Relaxed structures from a DFT study of CF3COOH adsorbed on amorphous SiO2 with 2.1 OSiMe3 and 2.1 OH per nm²

They can include metastable forms and reference structures, such as a clean host or a free molecule. Learned potentials proposed many of the starting structures, and made any amorphous part.

A slab (C11F3H37O62Si32), relaxed in r2SCAN+rVV10 with the first 34 atoms held:
145
Lattice="12.0481 0 0 -0.1842 12.0409 0 0 0 35" pbc="T T F"
H 6.495 8.504 5
H 1.397 2.37 5.221
H 5.891 4.253 5.189
H 11.44 11.547 5.236
O 0.269 11.591 5.618
O 0.771 2.226 5.933
O 8.161 3.645 6.092
H 10.633 4.226 6.212
Si 6.606 3.958 6.436
Si 6.571 8.685 6.449
Si 0.771 0.764 6.654
O 7.192 10.182 6.744
H 2.94 4.14 6.884
Si 9.444 3.98 7.027
O 5.941 2.668 7.147
O 7.549 7.546 7.092
O 5.076 8.57 7.086
O 2.237 0.405 7.21
O 6.488 5.182 7.481
O 9.145 0.083 7.704
O 11.695 0.874 7.784
O 9.067 5.368 7.81
O 3.884 10.753 7.875
O 9.703 2.679 7.951
Si 7.654 6.183 7.968
Si 7.948 10.878 8
Si 3.326 0.06 8.346
Si 10.2 1.178 8.301
Si 4.285 9.267 8.312
O 8.806 9.659 8.647
O 2.967 8.441 8.835
O 6.863 11.426 9.101
O 5.329 9.28 9.562
O 2.308 11.819 9.685
Si 3.014 4.296 8.331
O 3.027 5.893 8.451
O 4.474 1.161 8.659
Si 5.364 2.513 8.665
O 4.381 3.741 8.992
O 1.801 3.609 9.162
O 7.318 6.446 9.527
Si 2.856 7.017 9.568
O 6.542 2.614 9.789
O 10.341 1.097 9.907
Si 9.2 9.475 10.212
O 1.414 6.779 10.27
O 10.678 10.027 10.468
O 11.738 3.259 10.577
O 4.141 7.023 10.572
Si 1.306 3.321 10.683
O 9.008 7.967 10.731
Si 7.096 11.483 10.701
O 9.045 3.164 10.797
Si 10.459 2.349 10.944
Si 4.966 8.395 10.911
Si 7.605 2.433 11.001
Si 7.667 7.08 10.965
Si 2.015 0.296 11.139
O 7.939 0.852 11.075
O 8.163 10.347 11.103
O 1.981 1.93 11.218
O 0.328 11.827 11.374
O 6.404 7.968 11.516
O 1.705 4.583 11.653
Si 1.177 6.131 11.745
O 5.837 11.284 11.694
O 3.965 9.25 11.843
Si 11.405 10.617 11.787
O 7.972 5.979 12.096
O 11.711 6.162 12.327
O 0.224 9.367 12.328
O 2.778 11.636 12.258
O 10.721 1.818 12.44
O 7.072 2.781 12.492
O 1.947 7.205 12.708
O 10.297 11.247 12.813
Si 3.365 10.278 12.94
H 7.895 10.176 13.205
Si 1.147 8.492 13.341
Si 5.946 11.256 13.343
Si 10.259 0.691 13.5
Si 8.386 6.115 13.669
Si 7.312 1.861 13.829
H 5.251 4.733 13.778
O 9.739 6.99 13.831
O 7.182 10.342 13.834
O 6.168 0.729 13.877
O 8.722 1.068 13.871
H 4.151 3.364 13.862
Si 11.288 6.542 13.876
O 2.26 9.534 13.862
O 4.571 10.662 13.934
H 6.296 6.907 14.237
O 8.728 4.687 14.299
O 0.108 7.842 14.394
C 4.64 4.137 14.462
O 7.238 6.965 14.462
H 8.072 4.102 14.717
O 11.138 0.728 14.836
O 11.616 5.305 14.82
H 3.864 4.797 14.859
O 7.086 2.801 15.126
O 4.648 7.64 15.07
H 10.441 9.655 15.22
H 6.865 8.319 15.543
H 0.452 2.54 15.626
H 1.905 3.536 15.694
H 8.988 10.52 15.739
Si 5.667 3.396 15.831
H 1.197 10.889 15.757
C 5.029 8.403 15.927
H 4.457 1.243 15.953
C 10.027 10.299 15.999
C 0.968 3.305 16.208
O 6.261 8.775 16.181
Si 11.02 11.857 16.236
Si -0.071 4.836 16.367
H 6.774 5.495 16.543
H 1.532 0.365 16.643
H 1.832 6.381 16.646
F 2.798 8.78 16.638
C 0.762 11.488 16.559
C 4.791 1.993 16.672
H 9.787 3.758 16.75
C 4.062 9.049 16.944
H 10.016 9.723 16.929
C 6.239 4.682 17.041
F 4.219 10.374 17.001
H 3.912 2.36 17.208
H 1.218 2.884 17.185
C 0.908 6.186 17.194
H 0.355 7.127 17.242
C 10.368 4.534 17.252
H 9.765 5.446 17.259
H 9.431 1.123 17.356
H 5.441 1.497 17.398
H 0.885 10.926 17.488
C 10.455 0.832 17.603
H 5.386 5.12 17.566
H 11.026 1.743 17.789
H 6.907 4.249 17.789
H 1.177 5.902 18.215
F 4.311 8.547 18.168
H 10.526 4.229 18.289
H 10.423 0.26 18.534

A slab (C11F3H37O62Si32), relaxed in r2SCAN+rVV10 with the first 34 atoms held:
145
Lattice="12.0481 0 0 -0.1842 12.0409 0 0 0 35" pbc="T T F"
H 6.495 8.504 5
H 1.397 2.37 5.221
H 5.891 4.253 5.189
H 11.44 11.547 5.236
O 0.269 11.591 5.618
O 0.771 2.226 5.933
O 8.161 3.645 6.092
H 10.633 4.226 6.212
Si 6.606 3.958 6.436
Si 6.571 8.685 6.449
Si 0.771 0.764 6.654
O 7.192 10.182 6.744
H 2.94 4.14 6.884
Si 9.444 3.98 7.027
O 5.941 2.668 7.147
O 7.549 7.546 7.092
O 5.076 8.57 7.086
O 2.237 0.405 7.21
O 6.488 5.182 7.481
O 9.145 0.083 7.704
O 11.695 0.874 7.784
O 9.067 5.368 7.81
O 3.884 10.753 7.875
O 9.703 2.679 7.951
Si 7.654 6.183 7.968
Si 7.948 10.878 8
Si 3.326 0.06 8.346
Si 10.2 1.178 8.301
Si 4.285 9.267 8.312
O 8.806 9.659 8.647
O 2.967 8.441 8.835
O 6.863 11.426 9.101
O 5.329 9.28 9.562
O 2.308 11.819 9.685
Si 3.015 4.297 8.331
O 3.02 5.893 8.449
O 4.473 1.163 8.66
Si 5.364 2.514 8.665
O 4.386 3.746 8.99
O 1.809 3.599 9.163
O 7.326 6.424 9.536
Si 2.852 7.016 9.568
O 6.539 2.616 9.793
O 10.342 1.093 9.907
Si 9.208 9.475 10.211
O 1.411 6.774 10.271
O 10.69 10.013 10.486
O 11.743 3.258 10.567
O 4.143 7.019 10.566
Si 1.311 3.317 10.683
O 9.008 7.965 10.719
Si 7.106 11.481 10.698
O 9.049 3.169 10.778
Si 10.462 2.354 10.933
Si 4.961 8.393 10.906
Si 7.611 2.437 10.996
Si 7.664 7.084 10.965
Si 2.019 0.288 11.145
O 7.936 0.856 11.079
O 8.184 10.361 11.098
O 1.976 1.922 11.222
O 0.337 11.808 11.396
O 6.41 7.995 11.493
O 1.706 4.58 11.652
O 5.848 11.272 11.691
Si 1.178 6.129 11.751
O 3.957 9.245 11.837
Si 11.406 10.604 11.812
O 7.952 6.043 12.161
O 11.717 6.15 12.344
O 2.792 11.632 12.263
O 10.714 1.834 12.434
O 0.205 9.356 12.386
O 7.111 2.797 12.498
O 1.956 7.209 12.698
O 10.291 11.256 12.827
Si 3.37 10.268 12.943
Si 5.954 11.245 13.335
Si 1.159 8.473 13.371
H 8.045 10.436 13.405
Si 10.277 0.709 13.504
Si 8.287 6.4 13.725
Si 7.327 1.868 13.831
H 4.258 3.42 13.753
O 9.746 7.103 13.791
O 7.183 10.288 13.819
O 6.199 0.717 13.859
O 8.733 1.06 13.885
H 5.223 4.891 13.929
Si 11.258 6.552 13.879
O 2.269 9.531 13.875
O 4.595 10.63 13.927
H 7.184 8.38 13.956
O 7.197 7.473 14.31
O 0.143 7.793 14.426
C 4.63 4.152 14.475
H 7.808 4.326 14.71
O 8.356 5.126 14.67
O 11.166 0.765 14.828
O 11.444 5.292 14.831
H 3.773 4.691 14.886
O 7.076 2.82 15.107
H 10.603 9.686 15.19
O 3.906 7.384 15.4
H 0.467 2.594 15.615
H 6.26 7.8 15.637
H 1.845 3.688 15.743
H 1.335 11.029 15.734
H 4.402 1.183 15.793
Si 5.623 3.344 15.825
H 9.14 10.462 15.818
C 10.205 10.294 16.005
C 0.913 3.38 16.225
C 4.461 8.113 16.179
Si 11.121 11.901 16.23
O 5.753 8.294 16.339
Si 11.817 4.836 16.386
H 1.6 0.558 16.537
C 0.886 11.645 16.515
C 4.754 1.877 16.558
H 9.676 3.637 16.722
H 6.671 5.404 16.714
H 1.569 6.486 16.709
H 10.279 9.697 16.919
F 2.373 8.866 17.01
H 3.885 2.212 17.131
C 6.131 4.554 17.136
F 4.009 10.285 17.053
H 5.405 1.324 17.239
H 1.167 2.959 17.201
C 10.222 4.422 17.247
C 0.65 6.23 17.241
C 3.685 8.991 17.187
H 9.575 5.302 17.279
H 0.043 7.136 17.295
H 9.485 1.07 17.39
H 1.066 11.141 17.467
C 10.524 0.82 17.617
H 5.25 4.938 17.656
H 11.056 1.751 17.815
H 6.781 4.084 17.878
H 10.396 4.093 18.274
H 0.918 5.946 18.262
F 3.974 8.621 18.447
H 10.53 0.227 18.535

A slab (C11F3H37O62Si32), relaxed in r2SCAN+rVV10 with the first 34 atoms held:
145
Lattice="12.0481 0 0 -0.1842 12.0409 0 0 0 35" pbc="T T F"
H 6.495 8.504 5
H 1.397 2.37 5.221
H 5.891 4.253 5.189
H 11.44 11.547 5.236
O 0.269 11.591 5.618
O 0.771 2.226 5.933
O 8.161 3.645 6.092
H 10.633 4.226 6.212
Si 6.606 3.958 6.436
Si 6.571 8.685 6.449
Si 0.771 0.764 6.654
O 7.192 10.182 6.744
H 2.94 4.14 6.884
Si 9.444 3.98 7.027
O 5.941 2.668 7.147
O 7.549 7.546 7.092
O 5.076 8.57 7.086
O 2.237 0.405 7.21
O 6.488 5.182 7.481
O 9.145 0.083 7.704
O 11.695 0.874 7.784
O 9.067 5.368 7.81
O 3.884 10.753 7.875
O 9.703 2.679 7.951
Si 7.654 6.183 7.968
Si 7.948 10.878 8
Si 3.326 0.06 8.346
Si 10.2 1.178 8.301
Si 4.285 9.267 8.312
O 8.806 9.659 8.647
O 2.967 8.441 8.835
O 6.863 11.426 9.101
O 5.329 9.28 9.562
O 2.308 11.819 9.685
Si 3.014 4.298 8.331
O 3.023 5.894 8.462
O 4.473 1.161 8.66
Si 5.363 2.513 8.664
O 4.381 3.742 8.991
O 1.8 3.601 9.151
O 7.306 6.46 9.517
Si 2.85 7.02 9.576
O 6.541 2.613 9.787
O 10.342 1.104 9.906
Si 9.194 9.479 10.215
O 1.408 6.778 10.281
O 10.665 10.039 10.488
O 11.74 3.272 10.569
O 4.134 7.032 10.584
Si 1.309 3.322 10.674
O 9.01 7.969 10.726
Si 7.103 11.488 10.701
O 9.042 3.172 10.788
Si 10.459 2.363 10.936
Si 4.969 8.397 10.918
Si 7.606 2.437 10.997
Si 7.671 7.078 10.955
Si 1.998 0.3 11.13
O 7.946 0.857 11.069
O 8.157 10.346 11.113
O 1.978 1.931 11.211
O 0.307 11.845 11.355
O 6.41 7.964 11.521
O 1.73 4.577 11.642
O 5.848 11.293 11.705
Si 1.187 6.116 11.756
O 3.974 9.273 11.841
Si 11.4 10.634 11.799
O 7.997 5.95 12.044
O 0.234 9.388 12.33
O 2.738 11.627 12.259
O 10.723 1.838 12.431
O 11.734 6.098 12.373
O 7.066 2.777 12.487
O 1.942 7.208 12.708
Si 3.343 10.28 12.937
O 10.32 11.269 12.854
Si 1.136 8.488 13.338
Si 5.91 11.285 13.345
H 7.862 10.142 13.354
Si 10.28 0.729 13.514
Si 8.421 5.975 13.619
Si 7.33 1.884 13.835
H 4.254 3.187 13.806
O 9.729 6.926 13.82
O 6.191 0.742 13.887
O 8.732 1.071 13.876
H 5.075 4.747 13.907
Si 11.286 6.517 13.904
O 2.263 9.512 13.875
O 7.083 10.293 13.904
O 4.527 10.721 13.934
O 8.865 4.504 14.095
H 6.41 6.914 14.112
O 4.782 7.713 14.435
O 0.087 7.845 14.383
C 4.563 3.98 14.493
O 7.224 6.58 14.517
H 8.268 4.04 14.705
O 11.164 0.824 14.844
H 3.656 4.433 14.9
O 11.62 5.335 14.923
O 7.101 2.808 15.139
H 6.457 9.216 15.24
H 10.623 9.716 15.241
C 4.891 8.201 15.534
H 1.401 11.099 15.559
Si 5.648 3.314 15.851
H 9.196 10.554 15.867
H 4.55 1.092 15.973
O 5.851 8.971 15.98
C 10.256 10.353 16.047
H 0.971 3.026 16.185
F 2.982 7.002 16.239
Si 11.21 11.945 16.218
H 1.706 0.58 16.448
H 9.817 3.337 16.439
C 0.988 11.668 16.394
H 1.969 4.416 16.628
Si 11.631 5.027 16.553
H 6.577 5.475 16.619
C 3.824 7.964 16.624
C 4.854 1.857 16.689
C 1.033 3.896 16.843
F 3.118 9.081 16.838
H 9.193 4.935 16.867
C 10.016 4.234 17.027
H 10.325 9.779 16.975
C 6.112 4.609 17.095
H 3.962 2.184 17.23
H 0.649 7.185 17.188
H 10.939 7.279 17.278
H 1.212 11.113 17.309
H 5.529 1.394 17.413
C 11.8 6.636 17.477
H 9.681 1.086 17.569
H 5.221 4.953 17.626
C 10.74 0.843 17.684
H 11.284 1.775 17.845
H 6.807 4.209 17.837
F 4.383 7.595 17.782
H 1.076 3.543 17.876
H 10.013 3.956 18.084
H 10.846 0.235 18.586
H 11.837 6.46 18.555

A slab (C11F3H37O62Si32), relaxed in r2SCAN+rVV10 with the first 34 atoms held:
145
Lattice="12.0481 0 0 -0.1842 12.0409 0 0 0 35" pbc="T T F"
H 6.495 8.504 5
H 1.397 2.37 5.221
H 5.891 4.253 5.189
H 11.44 11.547 5.236
O 0.269 11.591 5.618
O 0.771 2.226 5.933
O 8.161 3.645 6.092
H 10.633 4.226 6.212
Si 6.606 3.958 6.436
Si 6.571 8.685 6.449
Si 0.771 0.764 6.654
O 7.192 10.182 6.744
H 2.94 4.14 6.884
Si 9.444 3.98 7.027
O 5.941 2.668 7.147
O 7.549 7.546 7.092
O 5.076 8.57 7.086
O 2.237 0.405 7.21
O 6.488 5.182 7.481
O 9.145 0.083 7.704
O 11.695 0.874 7.784
O 9.067 5.368 7.81
O 3.884 10.753 7.875
O 9.703 2.679 7.951
Si 7.654 6.183 7.968
Si 7.948 10.878 8
Si 3.326 0.06 8.346
Si 10.2 1.178 8.301
Si 4.285 9.267 8.312
O 8.806 9.659 8.647
O 2.967 8.441 8.835
O 6.863 11.426 9.101
O 5.329 9.28 9.562
O 2.308 11.819 9.685
Si 3.012 4.296 8.332
O 3.009 5.892 8.453
O 4.473 1.164 8.661
Si 5.365 2.516 8.667
O 4.385 3.748 8.988
O 1.808 3.598 9.167
O 7.334 6.42 9.541
Si 2.849 7.018 9.571
O 6.536 2.623 9.803
O 10.338 1.088 9.906
Si 9.209 9.472 10.209
O 1.411 6.784 10.282
O 10.697 10.002 10.464
O 11.739 3.249 10.569
O 4.142 7.018 10.566
Si 1.306 3.314 10.685
O 9.006 7.966 10.727
Si 7.103 11.482 10.697
O 9.051 3.163 10.794
Si 10.461 2.341 10.94
Si 4.96 8.393 10.903
Si 7.609 2.437 11.007
Si 7.662 7.083 10.974
Si 2.022 0.289 11.145
O 7.932 0.856 11.075
O 8.19 10.366 11.095
O 1.98 1.923 11.226
O 0.337 11.813 11.377
O 6.407 7.998 11.489
O 1.688 4.58 11.657
O 5.845 11.273 11.689
Si 1.166 6.129 11.754
O 3.951 9.242 11.832
Si 11.421 10.594 11.783
O 7.937 6.057 12.188
O 11.699 6.175 12.336
O 0.245 9.352 12.333
O 2.786 11.628 12.267
O 10.728 1.809 12.435
O 7.118 2.787 12.516
O 1.954 7.187 12.721
O 10.308 11.223 12.807
Si 3.374 10.267 12.943
H 8.035 10.406 13.269
Si 5.963 11.236 13.336
Si 1.16 8.478 13.354
Si 10.289 0.671 13.493
Si 7.348 1.838 13.838
Si 8.256 6.441 13.752
O 9.728 7.117 13.807
O 7.216 10.289 13.772
O 6.203 0.705 13.868
O 8.742 1.012 13.854
Si 11.243 6.578 13.873
O 2.28 9.515 13.874
O 4.602 10.62 13.924
H 7.248 8.479 14.092
H 4.271 3.699 14.283
O 7.184 7.533 14.327
O 0.121 7.831 14.407
H 5.297 5.095 14.63
H 7.81 4.332 14.676
O 8.269 5.184 14.726
O 11.169 0.712 14.823
O 11.458 5.322 14.825
O 7.167 2.778 15.129
C 4.745 4.27 15.087
H 10.433 9.671 15.209
H 5.949 7.595 15.426
H 1.825 3.582 15.521
H 0.388 2.565 15.607
H 3.954 4.714 15.696
H 8.982 10.501 15.802
H 1.207 10.891 15.822
H 4.478 1.151 15.883
O 5.138 7.747 15.99
C 10.036 10.299 16.01
Si 5.86 3.199 16.125
C 0.942 3.35 16.122
Si 11.019 11.863 16.244
Si 11.95 4.872 16.35
H 1.812 6.443 16.501
O 6.15 9.699 16.536
C 5.236 8.92 16.584
C 0.757 11.509 16.602
H 1.521 0.392 16.672
C 5.004 1.653 16.696
F 2.851 8.913 16.767
H 9.773 3.822 16.854
H 10.068 9.707 16.93
H 5.705 0.934 17.127
H 1.288 2.955 17.081
C 0.923 6.234 17.101
H 7.141 5.022 17.178
H 0.366 7.169 17.19
H 9.411 1.164 17.285
C 10.408 4.565 17.34
H 9.825 5.486 17.422
C 3.977 9.188 17.439
H 4.27 1.901 17.468
C 6.596 4.147 17.537
H 0.87 10.972 17.546
C 10.423 0.863 17.572
H 10.999 1.769 17.767
F 3.931 10.459 17.831
H 7.29 3.531 18.113
H 1.26 5.95 18.101
H 5.81 4.491 18.213
H 10.632 4.217 18.351
H 10.349 0.302 18.507
F 4 8.409 18.537

A slab (C11F3H37O62Si32), relaxed in r2SCAN+rVV10 with the first 34 atoms held:
145
Lattice="12.0481 0 0 -0.1842 12.0409 0 0 0 35" pbc="T T F"
H 6.495 8.504 5
H 1.397 2.37 5.221
H 5.891 4.253 5.189
H 11.44 11.547 5.236
O 0.269 11.591 5.618
O 0.771 2.226 5.933
O 8.161 3.645 6.092
H 10.633 4.226 6.212
Si 6.606 3.958 6.436
Si 6.571 8.685 6.449
Si 0.771 0.764 6.654
O 7.192 10.182 6.744
H 2.94 4.14 6.884
Si 9.444 3.98 7.027
O 5.941 2.668 7.147
O 7.549 7.546 7.092
O 5.076 8.57 7.086
O 2.237 0.405 7.21
O 6.488 5.182 7.481
O 9.145 0.083 7.704
O 11.695 0.874 7.784
O 9.067 5.368 7.81
O 3.884 10.753 7.875
O 9.703 2.679 7.951
Si 7.654 6.183 7.968
Si 7.948 10.878 8
Si 3.326 0.06 8.346
Si 10.2 1.178 8.301
Si 4.285 9.267 8.312
O 8.806 9.659 8.647
O 2.967 8.441 8.835
O 6.863 11.426 9.101
O 5.329 9.28 9.562
O 2.308 11.819 9.685
Si 3.019 4.3 8.332
O 3.033 5.896 8.451
O 4.473 1.162 8.66
Si 5.365 2.512 8.664
O 4.387 3.743 8.992
O 1.809 3.617 9.169
O 7.327 6.424 9.536
Si 2.856 7.018 9.569
O 6.542 2.609 9.79
O 10.338 1.089 9.906
Si 9.199 9.468 10.211
O 1.411 6.781 10.265
O 10.68 10.016 10.469
O 11.74 3.252 10.56
O 4.138 7.026 10.577
Si 1.306 3.324 10.685
O 9.007 7.959 10.726
Si 7.103 11.479 10.7
O 9.052 3.166 10.771
Si 10.461 2.348 10.933
Si 4.965 8.398 10.911
Si 7.616 2.432 10.991
Si 7.664 7.072 10.973
Si 2.007 0.299 11.137
O 7.941 0.851 11.081
O 8.173 10.35 11.1
O 1.985 1.935 11.221
O 0.31 11.85 11.358
O 6.41 7.986 11.497
O 1.673 4.59 11.664
Si 1.15 6.141 11.739
O 5.844 11.276 11.692
O 3.965 9.252 11.848
Si 11.4 10.631 11.778
O 7.949 6.015 12.155
O 11.678 6.203 12.303
O 0.248 9.402 12.323
O 2.753 11.625 12.263
O 10.713 1.835 12.436
O 7.119 2.798 12.49
O 1.93 7.203 12.709
O 10.284 11.259 12.803
Si 3.361 10.276 12.947
Si 1.14 8.501 13.337
Si 5.946 11.245 13.337
H 4.315 3.291 13.444
H 7.99 10.322 13.373
Si 10.279 0.704 13.503
H 5.236 4.788 13.626
Si 8.261 6.352 13.733
Si 7.333 1.876 13.829
O 9.71 7.081 13.806
O 7.144 10.266 13.836
O 6.215 0.719 13.856
O 8.747 1.088 13.909
Si 11.237 6.59 13.85
O 2.276 9.51 13.879
O 4.568 10.677 13.93
C 4.611 4.065 14.158
H 7.034 8.216 14.178
O 7.114 7.276 14.388
O 0.084 7.865 14.376
H 3.707 4.594 14.47
O 8.464 5.027 14.625
H 7.843 4.285 14.748
O 11.188 0.722 14.813
O 11.538 5.327 14.783
H 1.924 3.359 15.041
O 7.03 2.846 15.089
H 10.432 9.699 15.25
H 0.402 2.551 15.406
Si 5.502 3.37 15.639
H 4.256 1.218 15.662
C 1.132 3.265 15.787
H 2.319 6.288 15.786
H 9.004 10.571 15.829
H 1.223 10.876 15.778
C 10.052 10.344 16.046
Si 0.328 4.887 16.134
H 9.245 5.695 16.231
Si 11.063 11.893 16.247
C 4.643 1.915 16.407
H 6.442 5.504 16.516
H 1.588 0.371 16.628
C 1.569 6.192 16.576
C 0.802 11.503 16.567
H 1.569 2.852 16.698
H 1.113 7.169 16.727
C 5.81 4.697 16.894
O 9.712 6.193 16.927
H 3.807 2.253 17.024
H 10.069 9.754 16.966
H 5.329 1.366 17.057
H 4.851 5.142 17.175
H 9.477 1.162 17.346
H 8.823 3.72 17.429
O 11.319 4.562 17.358
H 2.085 5.915 17.499
H 0.914 10.962 17.51
C 10.527 0.946 17.564
H 11.055 1.899 17.63
H 6.263 4.295 17.801
C 10.211 5.277 17.847
C 9.167 4.275 18.304
H 10.57 0.463 18.543
F 11.58 7.06 18.663
H 8.326 4.796 18.758
H 9.596 3.572 19.015
C 10.687 6.133 19.04
F 9.661 6.773 19.621
F 11.27 5.367 19.975

A slab (C11F3H37O62Si32), relaxed in r2SCAN+rVV10 with the first 34 atoms held:
145
Lattice="12.0481 0 0 -0.1842 12.0409 0 0 0 35" pbc="T T F"
H 6.495 8.504 5
H 1.397 2.37 5.221
H 5.891 4.253 5.189
H 11.44 11.547 5.236
O 0.269 11.591 5.618
O 0.771 2.226 5.933
O 8.161 3.645 6.092
H 10.633 4.226 6.212
Si 6.606 3.958 6.436
Si 6.571 8.685 6.449
Si 0.771 0.764 6.654
O 7.192 10.182 6.744
H 2.94 4.14 6.884
Si 9.444 3.98 7.027
O 5.941 2.668 7.147
O 7.549 7.546 7.092
O 5.076 8.57 7.086
O 2.237 0.405 7.21
O 6.488 5.182 7.481
O 9.145 0.083 7.704
O 11.695 0.874 7.784
O 9.067 5.368 7.81
O 3.884 10.753 7.875
O 9.703 2.679 7.951
Si 7.654 6.183 7.968
Si 7.948 10.878 8
Si 3.326 0.06 8.346
Si 10.2 1.178 8.301
Si 4.285 9.267 8.312
O 8.806 9.659 8.647
O 2.967 8.441 8.835
O 6.863 11.426 9.101
O 5.329 9.28 9.562
O 2.308 11.819 9.685
Si 3.015 4.293 8.331
O 3.018 5.891 8.452
O 4.473 1.162 8.661
Si 5.366 2.513 8.666
O 4.384 3.743 8.991
O 1.805 3.596 9.159
O 7.328 6.438 9.531
Si 2.856 7.016 9.568
O 6.542 2.613 9.794
O 10.347 1.098 9.908
Si 9.206 9.477 10.208
O 1.413 6.773 10.275
O 10.685 10.033 10.463
O 11.743 3.261 10.58
O 4.145 7.02 10.567
Si 1.312 3.312 10.681
O 9.022 7.968 10.717
Si 7.104 11.48 10.702
O 9.046 3.164 10.798
Si 10.461 2.352 10.944
Si 4.974 8.389 10.908
Si 7.607 2.431 11.006
Si 7.681 7.081 10.966
Si 2.021 0.289 11.143
O 7.943 0.852 11.073
O 8.178 10.353 11.101
O 1.98 1.921 11.221
O 0.339 11.811 11.395
O 6.419 7.981 11.501
O 1.722 4.573 11.649
Si 1.191 6.115 11.749
O 5.854 11.273 11.705
O 3.97 9.241 11.843
Si 11.394 10.617 11.791
O 8 6.021 12.125
O 0.185 9.348 12.35
O 2.789 11.629 12.258
O 10.726 1.822 12.441
O 11.739 6.129 12.37
O 7.083 2.775 12.501
O 1.966 7.207 12.693
O 10.288 11.25 12.818
Si 3.379 10.274 12.939
Si 1.153 8.488 13.317
H 7.985 10.288 13.343
Si 5.958 11.234 13.353
Si 10.269 0.699 13.507
Si 8.343 6.252 13.714
Si 7.318 1.863 13.844
O 9.763 7.056 13.816
O 7.16 10.258 13.844
O 6.202 0.703 13.888
O 8.733 1.066 13.884
H 4.249 3.504 13.861
Si 11.279 6.536 13.9
O 2.265 9.523 13.853
O 4.58 10.647 13.936
H 5.238 4.964 14.019
H 7.03 8.025 14.236
O 8.624 4.855 14.432
O 7.178 7.096 14.45
O 0.179 7.798 14.418
C 4.655 4.225 14.575
H 7.965 4.207 14.728
O 11.159 0.73 14.834
O 11.555 5.326 14.894
H 3.819 4.759 15.035
O 7.087 2.808 15.127
H 10.561 9.647 15.146
H 0.501 2.569 15.495
H 1.707 6.923 15.503
H 1.31 10.904 15.726
H 1.864 3.664 15.771
H 9.111 10.442 15.768
H 4.448 1.265 15.938
Si 5.687 3.409 15.889
C 10.169 10.25 15.967
C 0.922 3.302 16.186
O 2.186 6.403 16.163
Si 11.11 11.839 16.218
Si 11.785 4.7 16.402
H 1.611 0.447 16.494
C 0.875 11.545 16.495
H 9.66 3.469 16.581
C 4.802 1.982 16.681
H 6.785 5.485 16.651
H 0.573 8.435 16.904
H 10.217 9.638 16.872
H 1.138 2.805 17.133
C 10.155 4.26 17.144
C 6.309 4.629 17.135
H 9.499 5.132 17.135
H 3.937 2.349 17.238
H 9.506 1.003 17.43
H 5.449 1.451 17.384
O 0.296 5.885 17.42
C 1.506 6.586 17.376
H 1.044 11.064 17.462
C 10.544 0.732 17.637
H 5.477 5.009 17.73
C 1.241 8.05 17.674
H 2.172 8.614 17.662
H 7.031 4.17 17.814
H 11.091 1.647 17.861
H 10.274 3.934 18.18
F 2.748 4.699 18.163
C 2.442 5.979 18.44
H 10.551 0.111 18.537
F 3.597 6.659 18.519
H 0.756 8.156 18.643
F 1.87 6.006 19.651
